Relaxed structures: amorphous Zr62La22Ti16 oxide

A learned potential made each cell by melting and quenching, and DFT then relaxed it at 0 K.

A cell of the glass, with its volume free (La8O66Ti5Zr22), relaxed in r2SCAN+rVV10:
101
Lattice="11.0411 0 0 0 11.0411 0 0 0 11.0411" pbc="T T T"
O 2.19 4.133 0.025
Zr 3.405 5.704 0.028
O 4.039 9.564 0.053
O 5.196 2.371 0.211
O 7.756 2.509 0.194
O 5.155 7.182 0.3
O 10.308 2.622 0.368
Zr 8.893 4.139 0.88
Zr 7.173 6.895 0.901
O 1.591 1.481 0.97
Zr 3.273 2.63 1.1
O 10.335 9.477 1.11
O 6.538 0.055 1.244
O 2.372 7.046 1.16
La 10.997 7.288 1.414
O 4.217 4.657 1.718
Zr 3.809 8.369 1.817
O 7.674 8.603 1.839
Zr 8.674 10.429 1.797
Zr 6.518 1.986 1.957
O 8.785 6.09 1.984
O 4.379 1.437 2.292
Zr 0.173 2.33 2.289
O 7.223 3.921 2.325
O 2.56 9.857 2.289
O 8.552 1.377 2.405
O 9.969 3.978 2.578
O 2.007 3.281 2.712
O 10.783 0.387 2.861
O 6.333 6.45 2.942
O 5.264 9.008 3.126
O 3.559 6.97 3.452
O 0.791 8.195 3.625
Zr 4.667 5.265 3.683
Zr 8.086 5.105 3.75
Zr 7.064 8.369 3.892
O 8.275 10.026 3.877
Zr 1.035 10.177 3.853
O 6.425 1.494 4.006
La 4.448 10.968 4.018
O 2.295 0.873 4.243
Ti 2.281 2.649 4.444
O 0.297 2.651 4.396
O 4.089 3.278 4.351
La 9.088 1.086 4.674
O 6.336 4.531 4.841
O 0.715 5.852 4.945
O 7.926 6.8 5.015
Zr 2.178 7.207 4.968
O 9.101 4.01 5.173
O 2.656 9.409 5.196
Zr 5.715 2.662 5.519
O 10.973 10.686 5.493
O 3.636 5.717 5.643
Zr 0.119 4.215 5.787
O 6.426 8.751 5.835
O 2.026 3.578 6.098
O 4.815 0.864 6.231
O 7.458 1.953 6.448
O 10.361 2.229 6.818
Ti 6.984 7.123 6.792
O 2.077 7.741 6.987
Zr 8.6 3.492 7.127
Ti 2.479 9.637 7.078
O 2.124 0.497 7.176
O 4.888 3.304 7.328
Zr 11.008 0.414 7.392
La 6.766 10.603 7.403
Zr 3.374 4.784 7.536
O 9.11 10.724 7.622
O 10.234 4.666 7.652
O 7.576 5.192 7.731
O 5.444 7.086 7.793
O 8.061 7.854 7.939
Zr 3.753 1.441 8.041
O 4.009 9.698 8.034
O 0.963 9.584 8.281
O 1.679 5.533 8.445
O 10.498 7.18 8.408
O 2.66 3.03 8.498
Ti 1.252 7.403 8.728
O 5.724 1.137 8.876
O 8.668 2.727 8.972
Zr 8.988 6.051 9.091
La 0.607 3.546 9.437
O 4.398 5.056 9.382
Zr 4.803 8.183 9.355
O 10.893 0.92 9.477
La 6.202 3.547 9.53
La 9.647 9.241 9.49
O 3.012 7.378 9.617
O 6.262 9.646 9.565
O 3.382 0.844 10.021
Ti 9.212 1.565 10.301
O 0.669 8.178 10.386
O 10.16 5.173 10.56
O 8.596 7.5 10.563
Zr 5.307 0.118 10.654
O 7.472 5.23 10.67
O 8.61 10.995 10.747
La 1.693 10.469 10.918

A cell of the glass, with its volume free (La8O66Ti6Zr21), relaxed in r2SCAN+rVV10:
101
Lattice="10.9662 0 0 0 10.9662 0 0 0 10.9662" pbc="T T T"
Zr 7.962 10.694 0.094
O 0.638 1.606 0.206
O 3.412 0.959 0.393
Zr 0.392 5.065 0.437
Zr 9.011 7.767 0.48
La 0.75 10.135 0.457
O 9.126 1.541 0.557
O 2.194 3.888 0.621
O 0.025 7.11 0.605
La 4.758 9.12 0.601
O 6.144 0.37 0.743
O 5.133 2.874 0.703
O 2.487 8.827 0.82
La 7.682 3.715 0.95
Zr 4.208 4.69 1.264
O 9.229 9.864 1.414
O 3.424 6.445 1.671
O 10.037 3.968 1.914
O 6.064 5.295 1.931
Zr 1.743 7.471 2.121
Zr 4.815 1.482 2.237
Zr 10.562 1.983 2.253
O 8.461 7.474 2.377
O 0.886 5.661 2.507
O 0.942 0.585 2.553
O 4.127 10.442 2.64
O 6.75 2.293 2.673
O 5.632 8.179 2.716
O 0.5 9.064 2.659
O 3.613 3.106 2.906
Zr 6.84 6.638 3.219
O 8.358 5.143 3.736
La 9.3 9.384 3.707
O 9.313 1.362 3.754
O 0.728 3.172 3.757
O 7.138 10.436 3.811
Zr 10.515 5.09 3.912
O 2.312 8.035 4.011
Zr 1.738 10.245 3.958
Zr 5.26 9.607 4.16
O 5.183 1.046 4.309
Zr 7.279 1.397 4.383
Ti 2.478 3.122 4.44
O 2.47 1.292 4.597
O 9.838 7.157 4.837
O 3.494 4.919 4.912
O 7.247 8.045 4.974
O 6.109 5.694 5.08
O 0.249 10.31 5.233
O 3.333 10.084 5.281
O 0.933 5.65 5.401
O 4.568 7.952 5.437
Zr 2.645 6.69 5.454
O 6.753 3.094 5.604
O 9.788 4.053 5.61
Zr 7.917 4.743 5.681
Ti 4.028 0.777 5.835
La 10.501 1.534 6.026
O 3.881 2.676 6.045
Ti 6.053 7.36 6.239
O 5.5 10.449 6.255
O 8.014 0.979 6.403
O 1.323 3.04 6.416
Zr 4.923 4.393 6.368
Ti 9.136 7.671 6.41
O 8.878 9.446 6.92
O 8.011 6.341 7.012
O 2.964 0.747 7.402
O 4.938 6.222 7.386
O 2.443 7.23 7.363
O 6.662 4.389 7.642
O 10.487 7.439 7.598
Ti 2.608 2.578 7.693
O 3.187 4.452 7.685
La 0.214 4.913 7.653
O 6.441 8.413 7.73
Zr 6.972 10.434 7.653
O 5.756 1.456 7.876
Zr 7.42 2.53 7.855
O 9.459 2.966 7.916
La 3.599 9.347 7.929
O 10.646 0.547 8.235
Zr 10.695 9.469 8.268
O 1.225 2.668 9.002
Zr 3.25 6.088 8.997
O 1.521 9.557 9.047
O 8.056 0.498 9.151
O 3.674 2.518 9.336
La 6.52 6.477 9.304
O 5.319 10.435 9.314
Zr 10.163 2.024 9.632
O 4.262 7.765 9.579
O 1.402 5.656 9.655
O 7.013 2.766 9.855
Zr 5.309 1.481 9.957
O 9.779 9.293 9.998
O 10.158 4.008 10.206
O 4.629 5.229 10.287
Ti 2.338 2.308 10.67
O 8.237 6.046 10.799
O 7.232 8.729 10.794

A cell of the glass, with its volume free (La8O68Ti6Zr22), relaxed in r2SCAN+rVV10:
104
Lattice="11.005 0 0 0 11.005 0 0 0 11.005" pbc="T T T"
O 3.245 2.528 0.125
Zr 4.885 6.797 0.193
O 3.155 9.726 0.246
O 7.973 1.167 0.409
O 2.831 6.433 0.574
O 0.182 8.993 0.579
O 5.276 0.795 0.704
Zr 6.8 10.436 0.785
O 1.15 3.797 0.917
O 8.714 4.178 0.881
O 8.259 8.428 0.98
O 6.652 5.962 1.075
O 10.754 5.721 1.422
Zr 8.83 6.445 1.59
La 2.203 8.272 1.812
O 10.585 0.578 1.875
O 2.195 0.714 2.048
Zr 9.847 9.411 2.091
La 8.777 2.117 2.334
O 4.694 7.311 2.255
La 3.902 2.339 2.402
O 8.172 10.642 2.368
Ti 0.837 4.781 2.615
O 4.065 4.677 2.739
O 5.973 9.681 2.673
O 6.42 3.195 2.926
Zr 5.997 5.23 2.886
O 9.919 7.606 2.874
Ti 0.894 0.438 3.215
O 8.035 5.576 3.328
O 0.649 9.647 3.261
O 1.668 6.173 3.468
O 1.964 3.473 3.635
O 10.462 4.153 3.677
O 3.326 9.433 3.671
Ti 7.197 10.088 3.968
O 4.778 1.115 4.136
Zr 4.972 8.163 4.067
O 10.502 1.419 4.418
O 7.7 0.901 4.51
O 9.135 9.591 4.54
O 5.381 6.119 4.592
O 7.026 8.283 4.583
O 2.056 0.934 4.665
Zr 3.373 5.217 4.686
Zr 6.26 2.388 4.947
Ti 3.605 10.847 4.893
Zr 9.121 5.233 4.967
La 0.897 8.138 5.048
Zr 0.824 2.865 5.233
O 3.243 7.248 5.221
O 5.379 9.999 5.223
O 4.624 3.607 5.269
O 7.945 3.579 5.462
O 10.024 6.948 5.632
Zr 9.451 0.243 5.8
O 1.974 4.455 6.083
Zr 8.456 8.189 6.147
O 7.688 6.287 6.22
O 2.537 9.459 6.2
O 10.392 4.076 6.314
O 10.976 10.094 6.491
O 3.779 0.463 6.737
O 7.762 10.145 6.683
O 6.184 1.572 6.782
O 1.351 1.915 6.939
Zr 5.793 10.631 7.139
O 4.116 5.724 7.173
Zr 3.292 7.718 7.317
O 5.352 8.257 7.252
O 9.372 1.419 7.423
La 3.751 2.862 7.359
Zr 6.034 6.144 7.425
O 1.286 6.956 7.422
Zr 8.575 3.331 7.489
Zr 1.711 10.952 7.497
Zr 0.763 5.003 7.798
O 6.804 4.345 7.899
O 8.899 8.086 8.207
O 9.87 4.433 8.692
O 2.397 9.24 8.655
O 2.185 3.934 8.774
O 2.756 0.895 9.137
O 7.928 2.409 9.143
O 5.11 10.669 9.093
O 11.001 10.817 9.202
O 5.153 2.508 9.252
O 6.456 6.523 9.401
O 3.902 7.474 9.426
La 0.147 8.259 9.367
Zr 9.098 0.866 9.61
O 0.817 5.725 9.818
Ti 3.998 9.308 9.789
Zr 7.795 7.975 9.93
O 8 10.095 9.956
Ti 4.33 1.299 10.162
La 6.767 4.024 10.293
O 10.35 2.308 10.488
O 9.15 6.526 10.496
Zr 2.595 4.618 10.647
O 4.607 4.856 10.6
Zr 10.36 4.426 10.732
O 5.785 8.718 10.797
La 1.206 0.994 10.953

A cell of the glass, with its volume free (La8O66Ti5Zr22), relaxed in r2SCAN+rVV10:
101
Lattice="11.0452 0 0 0 11.0452 0 0 0 11.0452" pbc="T T T"
O 0.759 3.969 0.042
O 2.566 10.767 0.038
Zr 4.432 3.851 0.127
Zr 6.747 5.97 0.164
O 5.47 7.409 0.285
O 1.885 6.768 0.663
Zr 9.851 10.685 0.949
O 7.76 9.705 1.064
La 3.595 8.689 1.445
La 1.875 1.71 1.534
O 5.463 4.829 1.546
O 10.285 5.492 1.542
Zr 1.318 5.167 1.602
O 2.996 4.012 1.749
Zr 9.342 7.282 1.726
O 10.325 8.967 1.833
O 7.483 6.637 2.003
O 5.034 2.032 2.286
O 0.18 0.353 2.423
O 8.656 0.505 2.531
O 5.484 9.964 2.68
O 2.881 10.789 2.806
O 3.964 6.818 3.1
Ti 7.259 10.294 3.081
O 0.323 3.238 3.151
Zr 4.503 3.732 3.301
O 1.806 8.329 3.398
Zr 9.973 1.625 3.649
O 1.024 5.684 3.619
Zr 4.577 0.61 3.688
O 2.898 2.2 3.688
O 8.849 3.324 3.659
O 9.568 6.937 3.777
La 6.223 6.766 3.919
Zr 1.233 10.171 3.886
Zr 9.987 4.929 4.13
O 6.042 4.523 4.238
Ti 2.509 6.769 4.15
O 7.687 8.961 4.273
O 6.652 0.422 4.379
O 10.37 9.886 4.614
O 0.647 1.254 4.838
Zr 1.648 3.24 4.848
O 3.151 4.732 4.756
O 4.886 2.321 5.095
La 7.279 2.82 5.413
Zr 9.513 8.233 5.381
O 9.195 1.22 5.492
O 8.47 5.239 5.529
O 4.066 10.75 5.614
O 0.005 4.312 5.811
O 2.965 7.45 5.757
O 1.515 10.106 5.955
O 5.786 6.581 6.183
Zr 10.737 0.185 6.393
O 2.395 2.598 6.62
O 10.718 7.046 6.554
La 6.919 10.152 6.617
O 8.043 7.87 6.749
Zr 4.109 1.425 6.777
La 4.139 5.181 6.931
Zr 3.054 9.053 6.958
O 9.479 9.827 7.06
O 6.083 1.199 7.234
Zr 7.445 5.927 7.196
O 6.491 4.121 7.296
Ti 10.973 5.409 7.423
O 4.946 9.432 7.717
O 1.758 5.298 7.794
O 8.329 2.05 8.109
O 3.788 7.158 8.194
O 0.254 0.87 8.262
O 4.4 2.886 8.321
O 9.203 5.643 8.315
O 1.574 8.907 8.389
O 3.129 0.348 8.557
O 10.766 3.714 8.683
Zr 6.494 2.663 8.772
La 9.445 8.122 8.842
La 1.955 3.097 8.93
O 6.606 6.656 9.075
O 7.222 9.442 9.234
O 0.192 6.501 9.399
Zr 5.222 8.184 9.371
Zr 9.718 1.989 9.49
Zr 2.227 6.781 9.584
Zr 1.163 10.523 9.585
O 3.296 4.998 10.013
O 5.897 1.18 10.141
Ti 4.076 0.44 10.151
O 6.163 4.179 10.176
O 3.307 8.343 10.253
O 10.618 9.566 10.29
Zr 10.08 4.984 10.367
O 8.568 0.555 10.511
O 8.833 3.463 10.534
Ti 6.996 10.56 10.628
O 5.12 10.009 10.742
O 3.394 2.113 10.76
O 8.777 6.663 10.819
O 0.127 1.041 10.858

A cell of the glass, with its volume free (La6O63Ti6Zr21), relaxed in r2SCAN+rVV10:
96
Lattice="10.722 0 0 0 10.722 0 0 0 10.722" pbc="T T T"
O 0.346 5.083 0.229
Zr 2.506 1.929 0.337
O 6.237 2.449 0.408
O 8.891 7.069 0.427
O 6.289 5.687 0.525
Zr 4.666 6.973 0.542
O 3.875 8.792 0.452
O 1.538 10.536 0.61
O 2.665 6.122 0.791
Ti 10.488 0.634 1.033
O 9.171 1.945 1.034
O 3.852 0.734 1.221
Zr 0.258 6.925 1.191
O 8.627 4.608 1.287
O 0.873 2.249 1.463
O 6.767 8.404 1.561
O 3.626 3.403 1.66
Zr 2.937 9.716 1.992
Zr 10.121 3.654 2.183
O 1.507 8.238 2.152
O 7.313 0.242 2.328
Zr 3.006 5.039 2.515
La 5.483 1.896 2.56
La 7.661 6.296 2.637
O 10.178 10.601 2.578
O 4.513 6.572 2.666
O 9.86 7.171 2.831
O 1.018 4.94 2.881
Ti 6.557 9.486 3.088
O 4.684 9.771 3.096
O 7.645 2.624 3.372
Zr 8.742 0.886 3.801
O 10.38 2.324 3.819
O 9.199 4.723 3.867
O 2.131 10.472 3.868
La 0.174 8.772 4.107
O 8.308 9.532 4.248
O 6.532 7.931 4.27
O 3.69 1.839 4.379
O 3.825 4.876 4.481
O 6.557 5.367 4.637
O 6.033 0.292 4.694
Zr 1.251 1.43 4.882
Zr 4.989 6.682 4.902
Zr 7.737 3.763 5.031
Zr 4.043 10.494 5.133
O 10.364 0.092 5.235
La 0.33 5.146 5.311
O 1.462 7.194 5.288
O 3.823 8.467 5.345
O 1.912 3.293 5.546
Ti 3.898 3.315 5.501
O 8.327 1.697 5.742
O 5.845 2.909 5.681
Zr 7.782 8.444 5.988
O 9.501 7.387 6.242
O 2.458 0.697 6.428
O 9.109 4.202 6.476
Zr 6.518 1.109 6.624
O 6.199 7.445 6.699
O 4.032 6.305 6.823
O 0.162 1.902 6.862
Zr 2.587 7.684 6.862
O 7.908 10.201 6.918
Ti 9.656 0.391 7.019
O 4.977 10.537 6.975
O 3.81 3.27 7.328
O 10.576 9.652 7.744
Zr 2.095 2.209 7.885
O 1.174 6.593 7.876
Zr 9.768 3.347 8.103
Ti 9.998 7.277 8.116
O 0.937 4.009 8.153
Ti 5.48 6.657 8.248
O 2.62 9.092 8.405
O 9.029 1.374 8.467
O 6.339 1.753 8.524
O 6.561 5.294 8.549
O 8.462 8.108 8.645
O 9.521 5.647 8.653
O 3.529 1.399 9.269
La 4.743 10.231 9.335
O 0.991 1.275 9.418
La 5.072 3.541 9.415
O 3.992 6.074 9.391
Zr 0.991 9.765 9.411
O 8.353 3.496 9.573
Zr 1.806 5.394 9.579
O 5.915 7.881 9.583
O 2.688 3.634 9.866
O 0.462 7.854 9.997
Zr 7.762 1.56 10.224
Zr 8.063 5.376 10.209
O 6.884 10.452 10.209
Zr 7.96 8.815 10.486
O 9.61 10.145 10.57

A cell of the glass, with its volume free (La8O64Ti5Zr21), relaxed in r2SCAN+rVV10:
98
Lattice="10.8777 0 0 0 10.8777 0 0 0 10.8777" pbc="T T T"
O 3.774 2.361 0.046
O 2.619 4.883 0.033
O 4.485 10.439 0.049
Zr 0.568 0.139 0.106
O 5.285 5.715 0.11
O 10.091 1.918 0.268
O 6.91 3.187 0.374
O 6.195 8.381 0.463
O 3.141 7.266 0.847
Zr 6.324 10.492 0.992
Zr 3.221 9.301 1.052
O 10.295 5.065 1.243
Ti 3.794 5.545 1.263
O 1.641 2.726 1.356
O 2.451 0.312 1.6
O 7.812 0.93 1.6
Zr 6.909 6.882 1.736
Ti 3.594 1.972 1.811
Zr 10.601 3.196 1.755
O 10.712 10.693 2.02
O 5.313 1.315 2.076
Zr 6.95 2.747 2.3
La 0.06 7.148 2.324
O 3.918 3.805 2.377
O 8.707 7.434 2.435
O 6.971 4.931 2.481
O 4.816 6.396 2.719
O 4.414 9.146 2.801
O 8.946 2.706 2.86
O 1.843 8.833 2.859
O 7.178 9.824 2.903
O 2.229 5.847 2.957
Zr 8.945 0.177 3.139
Zr 1.436 0.014 3.38
O 0.515 3.782 3.618
O 2.766 1.787 3.715
Zr 3.217 7.495 3.814
Zr 2.473 4.003 3.947
O 6.641 7.408 3.861
O 6.264 3.249 4.244
Zr 5.951 5.346 4.216
O 9.65 9.408 4.208
O 10.726 0.974 4.276
Zr 5.743 9.479 4.321
O 10.219 6.55 4.52
Zr 8.546 7.734 4.669
O 8.065 1.012 4.811
O 4.034 5.176 5.002
O 5.042 0.377 5.095
La 9.698 3 5.093
O 4.437 8.205 5.299
O 2.005 10.493 5.298
O 1.868 7.468 5.387
O 7.491 5.802 5.571
Zr 3.268 1.343 5.817
Zr 6.5 1.885 5.834
O 2.11 3.183 5.895
O 7.148 9.147 5.869
La 10.535 10.46 6.227
Zr 0.272 6.71 6.402
O 9.56 8.059 6.534
O 4.705 2.564 6.574
O 10.253 4.719 6.612
O 7.785 3.253 6.664
La 3.153 8.893 7.11
O 10.575 1.958 7.186
Zr 8.158 5.134 7.359
O 3.2 0.321 7.518
O 6.665 0.731 7.53
La 4.104 4.809 7.455
O 1.697 5.602 7.535
Ti 7.08 9.774 7.588
Zr 0.86 3.578 7.67
O 8.914 10.315 7.827
O 0.773 8.337 7.915
O 6.43 5.849 8.348
O 5.375 9.249 8.255
O 9.575 6.336 8.383
O 2.731 3.304 8.571
O 3.937 7.096 8.688
O 7.649 8.316 8.77
Zr 9.696 8.481 8.843
O 5.482 3.499 9.001
La 4.745 1.156 9.065
O 8.319 4.071 9.209
La 8.679 1.474 9.335
Zr 5.836 7.545 9.423
O 0.372 4.146 9.609
O 1.444 1.445 9.74
La 1.812 6.801 9.729
O 9.964 10.158 10.043
O 6.899 0.232 10.086
Ti 6.522 4.465 10.052
Ti 2.094 3.055 10.342
Zr 9.571 5.432 10.252
O 10.454 7.315 10.538
O 1.713 9.304 10.608
O 7.744 6.085 10.829
